Relaxed structures from a DFT study of an adlayer of CHC on Mo(110)

They can include metastable forms and reference structures, such as a clean host or a free molecule. Learned potentials proposed many of the starting structures, and made any amorphous part.

A slab (C14H7Mo64), relaxed in rev-vdW-DF2 with the first 32 atoms held:
85
Lattice="10.9074 0 0 -3.6358 10.2836 0 0 0 25" pbc="T T F"
Mo 0 0 6
Mo 2.727 0 6
Mo 5.454 0 6
Mo 8.181 0 6
Mo -0.909 2.571 6
Mo 1.818 2.571 6
Mo 4.545 2.571 6
Mo 7.272 2.571 6
Mo -1.818 5.142 6
Mo 0.909 5.142 6
Mo 3.636 5.142 6
Mo 6.363 5.142 6
Mo -2.727 7.713 6
Mo 0 7.713 6
Mo 2.727 7.713 6
Mo 5.454 7.713 6
Mo 0.909 1.285 8.226
Mo 3.636 1.285 8.226
Mo 6.363 1.285 8.226
Mo 9.089 1.285 8.226
Mo 0 3.856 8.226
Mo 2.727 3.856 8.226
Mo 5.454 3.856 8.226
Mo 8.181 3.856 8.226
Mo -0.909 6.427 8.226
Mo 1.818 6.427 8.226
Mo 4.545 6.427 8.226
Mo 7.272 6.427 8.226
Mo -1.818 8.998 8.226
Mo 0.909 8.998 8.226
Mo 3.636 8.998 8.226
Mo 6.363 8.998 8.226
Mo 2.728 0 10.4
Mo 8.193 0.027 10.427
Mo -0.899 2.564 10.379
Mo 4.536 2.575 10.399
Mo 0.888 5.121 10.428
Mo 6.363 5.142 10.406
Mo 2.736 7.707 10.427
Mo 8.173 7.72 10.398
Mo 1.834 2.56 10.504
Mo 7.253 2.584 10.476
Mo 3.632 5.147 10.537
Mo 9.071 5.155 10.476
Mo 0.006 7.714 10.514
Mo 5.447 7.715 10.537
Mo -3.62 10.273 10.504
Mo 1.819 10.278 10.514
Mo 9.061 1.31 12.618
Mo 8.272 3.792 12.636
Mo -0.033 3.875 12.618
Mo 0.852 1.326 12.66
Mo 3.663 1.267 12.696
Mo 6.332 1.336 12.716
Mo 5.455 3.855 12.678
Mo -0.967 6.439 12.717
Mo 7.273 6.427 12.677
Mo 1.809 6.457 12.7
Mo -1.791 8.979 12.695
Mo 0.911 8.997 12.689
Mo 3.605 8.997 12.699
Mo 2.637 3.873 12.76
Mo 4.601 6.388 12.778
Mo 6.318 9.078 12.759
C 2.046 0.482 13.997
C 7.611 0.476 13.972
C 3.924 3.017 13.988
C 7.046 4.658 13.955
C 0.27 5.52 13.973
C 3.307 7.303 14.007
C 7.553 8.15 13.987
C -0.476 9.977 14.231
C 5.027 2.221 14.252
C 1.375 4.745 14.287
C 5.938 5.443 14.257
C -2.236 7.375 14.252
C 2.185 8.097 14.261
C 5.074 9.976 14.287
H -0.101 9.711 15.23
H 5.365 1.954 15.264
H 1.704 4.565 15.321
H 5.617 5.673 15.284
H -1.874 7.147 15.264
H 1.86 8.328 15.291
H 5.353 9.725 15.321

A slab (C14H7Mo64), relaxed in rev-vdW-DF2 with the first 32 atoms held:
85
Lattice="10.9074 0 0 -3.6358 10.2836 0 0 0 25" pbc="T T F"
Mo 0 0 6
Mo 2.727 0 6
Mo 5.454 0 6
Mo 8.181 0 6
Mo -0.909 2.571 6
Mo 1.818 2.571 6
Mo 4.545 2.571 6
Mo 7.272 2.571 6
Mo -1.818 5.142 6
Mo 0.909 5.142 6
Mo 3.636 5.142 6
Mo 6.363 5.142 6
Mo -2.727 7.713 6
Mo 0 7.713 6
Mo 2.727 7.713 6
Mo 5.454 7.713 6
Mo 0.909 1.285 8.226
Mo 3.636 1.285 8.226
Mo 6.363 1.285 8.226
Mo 9.089 1.285 8.226
Mo 0 3.856 8.226
Mo 2.727 3.856 8.226
Mo 5.454 3.856 8.226
Mo 8.181 3.856 8.226
Mo -0.909 6.427 8.226
Mo 1.818 6.427 8.226
Mo 4.545 6.427 8.226
Mo 7.272 6.427 8.226
Mo -1.818 8.998 8.226
Mo 0.909 8.998 8.226
Mo 3.636 8.998 8.226
Mo 6.363 8.998 8.226
Mo 2.742 0.024 10.43
Mo 8.182 0.007 10.398
Mo -0.899 2.564 10.406
Mo 4.536 2.574 10.379
Mo 0.894 5.145 10.403
Mo 6.353 5.121 10.428
Mo 2.738 7.703 10.391
Mo 8.175 7.722 10.43
Mo 1.808 2.59 10.501
Mo 7.282 2.569 10.474
Mo 3.617 5.144 10.498
Mo 9.085 5.146 10.524
Mo -0.005 7.713 10.512
Mo 5.45 7.716 10.537
Mo 1.832 10.272 10.478
Mo -3.63 10.277 10.559
Mo 3.655 1.288 12.613
Mo 6.278 1.347 12.635
Mo 2.749 3.835 12.627
Mo 5.453 3.847 12.611
Mo 9.06 1.298 12.681
Mo 8.196 3.808 12.729
Mo -0.002 3.854 12.668
Mo 1.818 6.435 12.653
Mo 7.274 6.439 12.707
Mo 0.939 9.004 12.664
Mo 3.612 9.004 12.67
Mo 0.957 1.286 12.835
Mo -0.95 6.444 12.751
Mo 4.585 6.361 12.76
Mo -1.787 8.954 12.751
Mo 6.291 9.054 12.77
C 2.283 0.43 14.011
C 7.473 0.481 13.972
C -0.35 2.166 13.999
C 6.902 4.667 13.971
C 0.357 5.54 13.986
C 3.317 7.294 13.974
C 7.548 8.144 14.02
C 1.484 4.752 14.172
C 2.198 8.082 14.222
C 9.454 2.956 14.266
C 5.805 5.446 14.298
C -2.245 7.362 14.299
C -0.258 9.904 14.257
C 4.946 9.98 14.258
H 1.891 4.471 15.161
H 1.862 8.315 15.245
H 9.124 3.201 15.287
H 5.526 5.684 15.335
H -1.894 7.134 15.315
H 0.044 9.629 15.279
H 5.271 9.727 15.278

A slab (C14H7Mo64), relaxed in rev-vdW-DF2 with the first 32 atoms held:
85
Lattice="10.9074 0 0 -3.6358 10.2836 0 0 0 25" pbc="T T F"
Mo 0 0 6
Mo 2.727 0 6
Mo 5.454 0 6
Mo 8.181 0 6
Mo -0.909 2.571 6
Mo 1.818 2.571 6
Mo 4.545 2.571 6
Mo 7.272 2.571 6
Mo -1.818 5.142 6
Mo 0.909 5.142 6
Mo 3.636 5.142 6
Mo 6.363 5.142 6
Mo -2.727 7.713 6
Mo 0 7.713 6
Mo 2.727 7.713 6
Mo 5.454 7.713 6
Mo 0.909 1.285 8.226
Mo 3.636 1.285 8.226
Mo 6.363 1.285 8.226
Mo 9.089 1.285 8.226
Mo 0 3.856 8.226
Mo 2.727 3.856 8.226
Mo 5.454 3.856 8.226
Mo 8.181 3.856 8.226
Mo -0.909 6.427 8.226
Mo 1.818 6.427 8.226
Mo 4.545 6.427 8.226
Mo 7.272 6.427 8.226
Mo -1.818 8.998 8.226
Mo 0.909 8.998 8.226
Mo 3.636 8.998 8.226
Mo 6.363 8.998 8.226
Mo 0.008 0.027 10.424
Mo 1.827 2.573 10.378
Mo 7.272 2.571 10.399
Mo -1.813 5.142 10.404
Mo 3.61 5.12 10.437
Mo 0.003 7.71 10.405
Mo 5.454 7.703 10.431
Mo 1.818 10.279 10.404
Mo 4.567 2.555 10.493
Mo 9.988 2.579 10.483
Mo 6.36 5.142 10.524
Mo 0.89 5.158 10.497
Mo 2.732 7.715 10.537
Mo 8.173 7.712 10.512
Mo -0.899 10.277 10.478
Mo 4.549 10.275 10.524
Mo 0.913 1.29 12.608
Mo 0.097 3.802 12.643
Mo 2.717 3.842 12.63
Mo 3.586 1.332 12.652
Mo 6.402 1.27 12.698
Mo 9.082 1.327 12.733
Mo 5.384 3.863 12.741
Mo 8.187 3.85 12.673
Mo 4.562 6.449 12.71
Mo -0.951 6.453 12.701
Mo -1.822 9.042 12.667
Mo 0.894 9.017 12.672
Mo 3.626 8.992 12.71
Mo 6.358 8.977 12.691
Mo 1.803 6.405 12.832
Mo 7.316 6.377 12.754
C 10.379 0.447 13.966
C 4.787 0.472 13.989
C 6.666 3.012 13.986
C -1.131 4.647 13.963
C 3.058 5.469 14.005
C 6.047 7.304 14.013
C 0.547 7.352 14.007
C -0.584 8.12 14.232
C -3.056 9.94 14.242
C 2.272 9.973 14.232
C 7.768 2.217 14.254
C 4.16 4.693 14.303
C 8.673 5.435 14.258
C 4.926 8.101 14.263
H -0.954 8.339 15.245
H 2.635 9.731 15.242
H 8.104 1.953 15.266
H 4.496 4.498 15.33
H 8.342 5.683 15.275
H 4.603 8.341 15.291
H -2.768 9.684 15.274

A slab (C16H8Mo64), relaxed in rev-vdW-DF2 with the first 32 atoms held:
88
Lattice="10.9074 0 0 -3.6358 10.2836 0 0 0 25" pbc="T T F"
Mo 0 0 6
Mo 2.727 0 6
Mo 5.454 0 6
Mo 8.181 0 6
Mo -0.909 2.571 6
Mo 1.818 2.571 6
Mo 4.545 2.571 6
Mo 7.272 2.571 6
Mo -1.818 5.142 6
Mo 0.909 5.142 6
Mo 3.636 5.142 6
Mo 6.363 5.142 6
Mo -2.727 7.713 6
Mo 0 7.713 6
Mo 2.727 7.713 6
Mo 5.454 7.713 6
Mo 0.909 1.285 8.226
Mo 3.636 1.285 8.226
Mo 6.363 1.285 8.226
Mo 9.089 1.285 8.226
Mo 0 3.856 8.226
Mo 2.727 3.856 8.226
Mo 5.454 3.856 8.226
Mo 8.181 3.856 8.226
Mo -0.909 6.427 8.226
Mo 1.818 6.427 8.226
Mo 4.545 6.427 8.226
Mo 7.272 6.427 8.226
Mo -1.818 8.998 8.226
Mo 0.909 8.998 8.226
Mo 3.636 8.998 8.226
Mo 6.363 8.998 8.226
Mo 2.725 0.001 10.397
Mo 8.179 0.01 10.397
Mo -0.897 2.563 10.404
Mo 4.529 2.575 10.398
Mo 0.899 5.14 10.397
Mo 6.366 5.14 10.398
Mo 2.741 7.703 10.391
Mo 8.171 7.726 10.398
Mo 1.823 2.571 10.542
Mo 7.268 2.575 10.503
Mo 3.631 5.146 10.525
Mo 9.085 5.144 10.503
Mo 0.002 7.711 10.496
Mo 5.448 7.716 10.525
Mo -3.634 10.279 10.542
Mo 1.821 10.282 10.496
Mo 0.934 8.981 12.641
Mo 3.676 1.268 12.697
Mo 6.309 1.333 12.708
Mo 9.055 1.29 12.679
Mo 8.222 3.827 12.717
Mo -0.016 3.888 12.679
Mo 5.447 3.858 12.672
Mo 1.791 6.438 12.663
Mo 4.587 6.398 12.749
Mo 7.268 6.433 12.672
Mo -0.972 6.463 12.708
Mo -1.788 8.967 12.697
Mo 3.617 9.02 12.664
Mo 0.922 1.276 12.829
Mo 2.659 3.899 12.753
Mo 6.3 9.048 12.753
C 2.187 0.382 14.028
C 7.544 0.435 13.986
C -0.355 2.179 13.997
C 3.924 3.022 13.994
C 6.968 4.714 13.975
C 0.286 5.598 13.986
C 3.309 7.301 13.971
C 7.549 8.149 13.994
C 2.194 8.09 14.22
C -0.336 9.879 14.224
C 5.024 2.232 14.265
C 9.45 2.959 14.272
C 1.397 4.818 14.271
C 5.864 5.496 14.265
C -2.248 7.375 14.265
C 5.013 9.932 14.272
H 1.86 8.326 15.244
H 0.047 9.608 15.219
H 5.363 1.961 15.274
H 9.113 3.198 15.291
H 1.737 4.599 15.295
H 5.536 5.729 15.29
H -1.879 7.144 15.274
H 5.332 9.684 15.295

A slab (C16H8Mo64), relaxed in rev-vdW-DF2 with the first 32 atoms held:
88
Lattice="10.9074 0 0 -3.6358 10.2836 0 0 0 25" pbc="T T F"
Mo 0 0 6
Mo 2.727 0 6
Mo 5.454 0 6
Mo 8.181 0 6
Mo -0.909 2.571 6
Mo 1.818 2.571 6
Mo 4.545 2.571 6
Mo 7.272 2.571 6
Mo -1.818 5.142 6
Mo 0.909 5.142 6
Mo 3.636 5.142 6
Mo 6.363 5.142 6
Mo -2.727 7.713 6
Mo 0 7.713 6
Mo 2.727 7.713 6
Mo 5.454 7.713 6
Mo 0.909 1.285 8.226
Mo 3.636 1.285 8.226
Mo 6.363 1.285 8.226
Mo 9.089 1.285 8.226
Mo 0 3.856 8.226
Mo 2.727 3.856 8.226
Mo 5.454 3.856 8.226
Mo 8.181 3.856 8.226
Mo -0.909 6.427 8.226
Mo 1.818 6.427 8.226
Mo 4.545 6.427 8.226
Mo 7.272 6.427 8.226
Mo -1.818 8.998 8.226
Mo 0.909 8.998 8.226
Mo 3.636 8.998 8.226
Mo 6.363 8.998 8.226
Mo 8.178 0.014 10.4
Mo -0.908 2.571 10.399
Mo 4.542 2.578 10.4
Mo 0.895 5.139 10.4
Mo 6.369 5.137 10.405
Mo 2.733 7.708 10.395
Mo 8.173 7.713 10.4
Mo -0.907 10.282 10.392
Mo 5.451 0 10.508
Mo 1.826 2.569 10.512
Mo 7.273 2.57 10.535
Mo -1.816 5.142 10.535
Mo 3.627 5.151 10.508
Mo 0 7.715 10.508
Mo 5.442 7.718 10.508
Mo -3.632 10.276 10.512
Mo 0.894 1.296 12.693
Mo 3.656 1.265 12.69
Mo 6.309 1.336 12.731
Mo 9.107 1.268 12.708
Mo 0.023 3.847 12.708
Mo 2.668 3.893 12.711
Mo 5.418 3.871 12.679
Mo 1.798 6.444 12.663
Mo 4.573 6.408 12.728
Mo -0.974 6.462 12.731
Mo 7.245 6.455 12.679
Mo -1.793 8.985 12.69
Mo 0.922 8.989 12.664
Mo 3.614 9.012 12.663
Mo 6.309 9.041 12.711
Mo 8.177 3.859 12.818
C 2.121 0.427 13.999
C 7.537 0.435 13.994
C 3.903 3.013 13.989
C 9.418 2.983 14.044
C 6.9 4.761 13.997
C 0.285 5.604 13.994
C 3.297 7.31 13.97
C 7.549 8.169 13.989
C 2.184 8.098 14.231
C -0.402 9.923 14.221
C -0.383 2.2 14.254
C 5.004 2.225 14.263
C 1.388 4.817 14.254
C 5.797 5.539 14.281
C -2.249 7.392 14.263
C 5.012 9.942 14.254
H 0.019 1.917 15.234
H -0.026 9.656 15.22
H 5.332 1.948 15.274
H 1.746 4.554 15.259
H 5.469 5.77 15.306
H -1.879 7.175 15.274
H 1.857 8.33 15.259
H 5.379 9.692 15.259

A slab (C16H8Mo64), relaxed in rev-vdW-DF2 with the first 32 atoms held:
88
Lattice="10.9074 0 0 -3.6358 10.2836 0 0 0 25" pbc="T T F"
Mo 0 0 6
Mo 2.727 0 6
Mo 5.454 0 6
Mo 8.181 0 6
Mo -0.909 2.571 6
Mo 1.818 2.571 6
Mo 4.545 2.571 6
Mo 7.272 2.571 6
Mo -1.818 5.142 6
Mo 0.909 5.142 6
Mo 3.636 5.142 6
Mo 6.363 5.142 6
Mo -2.727 7.713 6
Mo 0 7.713 6
Mo 2.727 7.713 6
Mo 5.454 7.713 6
Mo 0.909 1.285 8.226
Mo 3.636 1.285 8.226
Mo 6.363 1.285 8.226
Mo 9.089 1.285 8.226
Mo 0 3.856 8.226
Mo 2.727 3.856 8.226
Mo 5.454 3.856 8.226
Mo 8.181 3.856 8.226
Mo -0.909 6.427 8.226
Mo 1.818 6.427 8.226
Mo 4.545 6.427 8.226
Mo 7.272 6.427 8.226
Mo -1.818 8.998 8.226
Mo 0.909 8.998 8.226
Mo 3.636 8.998 8.226
Mo 6.363 8.998 8.226
Mo 10.902 0.011 10.395
Mo 1.83 2.572 10.403
Mo 7.266 2.573 10.397
Mo -1.812 5.141 10.397
Mo 3.624 5.141 10.403
Mo 0.003 7.716 10.405
Mo 5.459 7.702 10.395
Mo 1.815 10.28 10.406
Mo 2.721 0.002 10.514
Mo -0.905 2.57 10.512
Mo 4.555 2.564 10.531
Mo 0.899 5.149 10.531
Mo 6.358 5.143 10.512
Mo 2.732 7.712 10.513
Mo 8.176 7.715 10.505
Mo 4.55 10.282 10.506
Mo 0.909 1.274 12.673
Mo 6.411 1.27 12.696
Mo 9.059 1.323 12.722
Mo 0.048 3.825 12.729
Mo 2.727 3.856 12.681
Mo 5.405 3.887 12.729
Mo 8.181 3.857 12.667
Mo -0.958 6.442 12.696
Mo 4.546 6.44 12.673
Mo 7.302 6.39 12.722
Mo -1.835 9.016 12.667
Mo 0.909 8.999 12.67
Mo 3.653 8.981 12.668
Mo 6.362 8.997 12.658
Mo 3.654 1.275 12.822
Mo 1.799 6.439 12.822
C 4.926 0.367 14.012
C 10.313 0.408 13.977
C 2.38 2.168 14.008
C 6.665 3.016 13.988
C -1.211 4.697 13.989
C 3.074 5.545 14.008
C 0.527 7.346 14.012
C 6.048 7.304 13.978
C -0.598 8.115 14.235
C 4.935 8.097 14.229
C -3.117 9.899 14.229
C 2.416 9.882 14.236
C 7.765 2.227 14.263
C 1.27 2.943 14.275
C 4.184 4.77 14.275
C 8.596 5.485 14.264
H -0.968 8.338 15.248
H 2.785 9.658 15.249
H 8.104 1.962 15.274
H 0.923 3.169 15.294
H 4.531 4.543 15.293
H 8.258 5.752 15.274
H 4.606 8.336 15.254
H -2.788 9.66 15.254

A slab (C16H8Mo64), relaxed in rev-vdW-DF2 with the first 32 atoms held:
88
Lattice="10.9074 0 0 -3.6358 10.2836 0 0 0 25" pbc="T T F"
Mo 0 0 6
Mo 2.727 0 6
Mo 5.454 0 6
Mo 8.181 0 6
Mo -0.909 2.571 6
Mo 1.818 2.571 6
Mo 4.545 2.571 6
Mo 7.272 2.571 6
Mo -1.818 5.142 6
Mo 0.909 5.142 6
Mo 3.636 5.142 6
Mo 6.363 5.142 6
Mo -2.727 7.713 6
Mo 0 7.713 6
Mo 2.727 7.713 6
Mo 5.454 7.713 6
Mo 0.909 1.285 8.226
Mo 3.636 1.285 8.226
Mo 6.363 1.285 8.226
Mo 9.089 1.285 8.226
Mo 0 3.856 8.226
Mo 2.727 3.856 8.226
Mo 5.454 3.856 8.226
Mo 8.181 3.856 8.226
Mo -0.909 6.427 8.226
Mo 1.818 6.427 8.226
Mo 4.545 6.427 8.226
Mo 7.272 6.427 8.226
Mo -1.818 8.998 8.226
Mo 0.909 8.998 8.226
Mo 3.636 8.998 8.226
Mo 6.363 8.998 8.226
Mo 2.726 0.001 10.399
Mo 8.174 0.005 10.397
Mo 4.559 2.56 10.4
Mo 9.985 2.581 10.398
Mo 0.902 5.146 10.397
Mo 6.362 5.142 10.399
Mo -2.712 7.702 10.4
Mo 2.713 7.722 10.398
Mo 10.906 0 10.483
Mo 1.817 2.572 10.482
Mo 7.273 2.572 10.549
Mo 3.634 5.143 10.483
Mo 9.088 5.14 10.549
Mo 0.001 7.715 10.549
Mo 5.453 7.714 10.483
Mo 1.816 10.282 10.549
Mo 2.735 3.851 12.63
Mo 6.37 8.992 12.63
Mo 0.857 1.322 12.679
Mo 3.579 1.301 12.67
Mo 9.132 1.267 12.693
Mo 0.032 3.823 12.693
Mo 5.42 3.904 12.669
Mo 1.861 6.409 12.694
Mo 7.215 6.444 12.67
Mo 4.493 6.464 12.68
Mo -1.852 9.047 12.669
Mo 3.667 8.964 12.694
Mo 6.358 1.289 12.841
Mo 8.115 3.903 12.77
Mo -0.914 6.431 12.842
Mo 0.843 9.045 12.771
C 7.624 0.394 14.028
C 2.09 0.45 13.992
C 5.06 2.207 13.985
C 9.366 3.018 14.01
C 0.352 5.535 14.028
C 5.727 5.591 13.992
C -2.212 7.349 13.985
C 2.094 8.161 14.011
C 3.948 2.993 14.23
C 1.465 4.748 14.223
C 7.584 8.135 14.23
C 5.101 9.89 14.223
C -0.438 2.238 14.264
C 6.836 4.806 14.278
C 3.198 7.38 14.265
C -0.437 9.949 14.279
H 1.846 4.478 15.219
H 5.483 9.621 15.219
H -0.056 1.968 15.256
H 3.618 3.226 15.256
H 7.16 4.576 15.305
H 3.579 7.112 15.257
H 7.253 8.368 15.256
H -0.113 9.719 15.306

A slab (C18H9Mo64), relaxed in rev-vdW-DF2 with the first 32 atoms held:
91
Lattice="10.9074 0 0 -3.6358 10.2836 0 0 0 25" pbc="T T F"
Mo 0 0 6
Mo 2.727 0 6
Mo 5.454 0 6
Mo 8.181 0 6
Mo -0.909 2.571 6
Mo 1.818 2.571 6
Mo 4.545 2.571 6
Mo 7.272 2.571 6
Mo -1.818 5.142 6
Mo 0.909 5.142 6
Mo 3.636 5.142 6
Mo 6.363 5.142 6
Mo -2.727 7.713 6
Mo 0 7.713 6
Mo 2.727 7.713 6
Mo 5.454 7.713 6
Mo 0.909 1.285 8.226
Mo 3.636 1.285 8.226
Mo 6.363 1.285 8.226
Mo 9.089 1.285 8.226
Mo 0 3.856 8.226
Mo 2.727 3.856 8.226
Mo 5.454 3.856 8.226
Mo 8.181 3.856 8.226
Mo -0.909 6.427 8.226
Mo 1.818 6.427 8.226
Mo 4.545 6.427 8.226
Mo 7.272 6.427 8.226
Mo -1.818 8.998 8.226
Mo 0.909 8.998 8.226
Mo 3.636 8.998 8.226
Mo 6.363 8.998 8.226
Mo 2.737 0.012 10.424
Mo 8.171 0.015 10.386
Mo 4.526 2.576 10.441
Mo 9.981 2.564 10.363
Mo 0.915 5.146 10.419
Mo 6.356 5.142 10.381
Mo -2.697 7.694 10.391
Mo 2.727 7.734 10.389
Mo 1.806 2.566 10.471
Mo 7.258 2.573 10.532
Mo 9.08 5.137 10.516
Mo 3.633 5.151 10.499
Mo 5.468 7.716 10.49
Mo 7.276 10.262 10.482
Mo 5.459 0.015 10.556
Mo -0.006 7.721 10.56
Mo 0.922 1.292 12.638
Mo -0.113 3.672 12.56
Mo 7.285 6.428 12.647
Mo 6.393 8.973 12.642
Mo 9.121 1.197 12.675
Mo 3.58 1.358 12.73
Mo 5.393 3.908 12.719
Mo 8.091 3.87 12.729
Mo 4.515 6.45 12.707
Mo 1.933 6.584 12.651
Mo -1.884 8.966 12.696
Mo 3.737 8.967 12.689
Mo 6.322 1.276 12.814
Mo 2.624 3.913 12.79
Mo 0.888 9.083 12.829
Mo -0.777 6.336 12.88
C 0.957 5.003 13.747
C 7.633 0.409 14.009
C 9.358 2.96 13.973
C 5.777 5.616 13.991
C -2.147 7.248 13.972
C 2.201 8.219 14.029
C -0.464 9.909 14.002
C 4.981 2.546 14.097
C -0.429 2.186 14.217
C 7.646 8.04 14.228
C 5.101 9.904 14.242
C 2.05 0.384 14.255
C 6.853 4.798 14.268
C 3.289 7.407 14.288
C 0.48 6.005 14.508
C 5.062 1.333 14.59
C 2.761 3.733 14.881
H -0.054 1.95 15.224
H 7.296 8.266 15.248
H 5.494 9.642 15.233
H 1.663 0.559 15.272
H 7.169 4.528 15.286
H 3.67 7.167 15.289
H 4.974 0.77 15.512
H 0.688 6.41 15.497
C 2.736 3.671 16.111
H 2.752 3.608 17.181

A slab (C18H9Mo64), relaxed in rev-vdW-DF2 with the first 32 atoms held:
91
Lattice="10.9074 0 0 -3.6358 10.2836 0 0 0 25" pbc="T T F"
Mo 0 0 6
Mo 2.727 0 6
Mo 5.454 0 6
Mo 8.181 0 6
Mo -0.909 2.571 6
Mo 1.818 2.571 6
Mo 4.545 2.571 6
Mo 7.272 2.571 6
Mo -1.818 5.142 6
Mo 0.909 5.142 6
Mo 3.636 5.142 6
Mo 6.363 5.142 6
Mo -2.727 7.713 6
Mo 0 7.713 6
Mo 2.727 7.713 6
Mo 5.454 7.713 6
Mo 0.909 1.285 8.226
Mo 3.636 1.285 8.226
Mo 6.363 1.285 8.226
Mo 9.089 1.285 8.226
Mo 0 3.856 8.226
Mo 2.727 3.856 8.226
Mo 5.454 3.856 8.226
Mo 8.181 3.856 8.226
Mo -0.909 6.427 8.226
Mo 1.818 6.427 8.226
Mo 4.545 6.427 8.226
Mo 7.272 6.427 8.226
Mo -1.818 8.998 8.226
Mo 0.909 8.998 8.226
Mo 3.636 8.998 8.226
Mo 6.363 8.998 8.226
Mo -0.885 10.249 10.349
Mo 8.163 0.044 10.431
Mo 4.558 2.568 10.37
Mo 7.267 2.602 10.436
Mo 9.993 2.581 10.446
Mo 6.371 5.167 10.368
Mo 8.182 7.697 10.394
Mo 1.821 2.557 10.48
Mo -1.804 5.129 10.543
Mo 0.9 5.121 10.483
Mo 3.595 5.185 10.489
Mo 0.024 7.667 10.546
Mo 2.707 7.719 10.45
Mo 5.44 7.743 10.534
Mo -3.624 10.269 10.473
Mo 1.813 10.262 10.508
Mo 5.545 4.184 12.526
Mo 3.581 1.045 12.596
Mo 0.984 1.11 12.616
Mo 2.92 3.761 12.581
Mo 9.102 1.403 12.655
Mo 6.198 1.538 12.705
Mo 7.275 6.495 12.698
Mo -1.763 8.872 12.651
Mo 6.359 9.135 12.715
Mo -0.982 6.339 12.788
Mo 4.345 6.7 12.789
Mo 3.75 9.37 12.766
Mo 8.097 3.861 12.873
Mo 1.674 6.101 12.909
Mo 1.082 8.771 12.87
Mo 0.101 3.673 13.014
C 4.422 2.74 13.678
C 2.86 7.747 13.827
C 7.601 0.603 14.029
C 5.614 5.796 13.966
C 7.535 8.197 13.986
C -0.272 9.694 13.966
C -0.287 2.023 14.078
C 2.28 0.229 14.225
C 1.566 4.223 14.241
C -1.478 4.607 14.158
C 10.427 0.694 14.26
C 7.705 1.969 14.274
C 6.678 4.968 14.28
C -2.307 7.388 14.292
C 4.922 1.723 14.383
C 1.705 7.667 14.545
C 2.657 4.863 14.568
C -0.437 5.282 14.637
H 10.399 0.096 15.174
H 1.928 0.48 15.235
H 7.713 2.417 15.274
H 6.979 4.768 15.316
H -2.018 7.12 15.316
H 4.9 1.298 15.385
H 3.337 5.094 15.38
H -0.003 5.458 15.618
H 1.428 7.562 15.592

A slab (C18H9Mo64), relaxed in rev-vdW-DF2 with the first 32 atoms held:
91
Lattice="10.9074 0 0 -3.6358 10.2836 0 0 0 25" pbc="T T F"
Mo 0 0 6
Mo 2.727 0 6
Mo 5.454 0 6
Mo 8.181 0 6
Mo -0.909 2.571 6
Mo 1.818 2.571 6
Mo 4.545 2.571 6
Mo 7.272 2.571 6
Mo -1.818 5.142 6
Mo 0.909 5.142 6
Mo 3.636 5.142 6
Mo 6.363 5.142 6
Mo -2.727 7.713 6
Mo 0 7.713 6
Mo 2.727 7.713 6
Mo 5.454 7.713 6
Mo 0.909 1.285 8.226
Mo 3.636 1.285 8.226
Mo 6.363 1.285 8.226
Mo 9.089 1.285 8.226
Mo 0 3.856 8.226
Mo 2.727 3.856 8.226
Mo 5.454 3.856 8.226
Mo 8.181 3.856 8.226
Mo -0.909 6.427 8.226
Mo 1.818 6.427 8.226
Mo 4.545 6.427 8.226
Mo 7.272 6.427 8.226
Mo -1.818 8.998 8.226
Mo 0.909 8.998 8.226
Mo 3.636 8.998 8.226
Mo 6.363 8.998 8.226
Mo 8.157 0.014 10.39
Mo 4.523 2.573 10.43
Mo 9.987 2.558 10.372
Mo 0.93 5.14 10.43
Mo 6.373 5.155 10.372
Mo -2.704 7.699 10.391
Mo 2.728 7.73 10.396
Mo -0.911 10.267 10.396
Mo 1.819 2.563 10.489
Mo 7.268 2.574 10.508
Mo -1.815 5.139 10.508
Mo 3.634 5.15 10.488
Mo 5.468 7.726 10.502
Mo 7.257 10.27 10.502
Mo 5.461 0.007 10.56
Mo -0.007 7.706 10.56
Mo -0.098 3.692 12.552
Mo 5.549 4.021 12.553
Mo 3.504 1.169 12.656
Mo 0.921 1.252 12.707
Mo 9.043 1.278 12.659
Mo 8.18 3.857 12.71
Mo 7.318 6.435 12.659
Mo 1.949 6.544 12.656
Mo 4.532 6.462 12.707
Mo -1.891 8.973 12.713
Mo 3.708 9.024 12.713
Mo 6.362 8.999 12.66
Mo 0.909 8.998 12.816
Mo 6.224 1.373 12.912
Mo -0.772 6.341 12.911
Mo 2.725 3.856 12.966
C 4.438 2.762 13.771
C 1.016 4.951 13.77
C 7.579 0.468 14.018
C -0.369 2.127 13.975
C 5.822 5.586 13.975
C -2.126 7.246 14.018
C 2.225 8.161 14.033
C -0.408 9.836 14.032
C 7.658 8.031 14.233
C 5.066 9.966 14.233
C 2.113 0.324 14.293
C 9.455 2.946 14.256
C 6.905 4.767 14.257
C 3.34 7.39 14.294
C 4.95 1.748 14.508
C 0.502 5.964 14.506
C 2.719 3.846 15.05
H 7.271 8.276 15.233
H 5.454 9.722 15.233
H 1.733 0.538 15.301
H 9.155 3.186 15.29
H 7.206 4.528 15.29
H 3.722 7.177 15.301
H 4.736 1.352 15.501
H 0.714 6.359 15.501
C 2.715 3.839 16.281
H 2.711 3.832 17.352
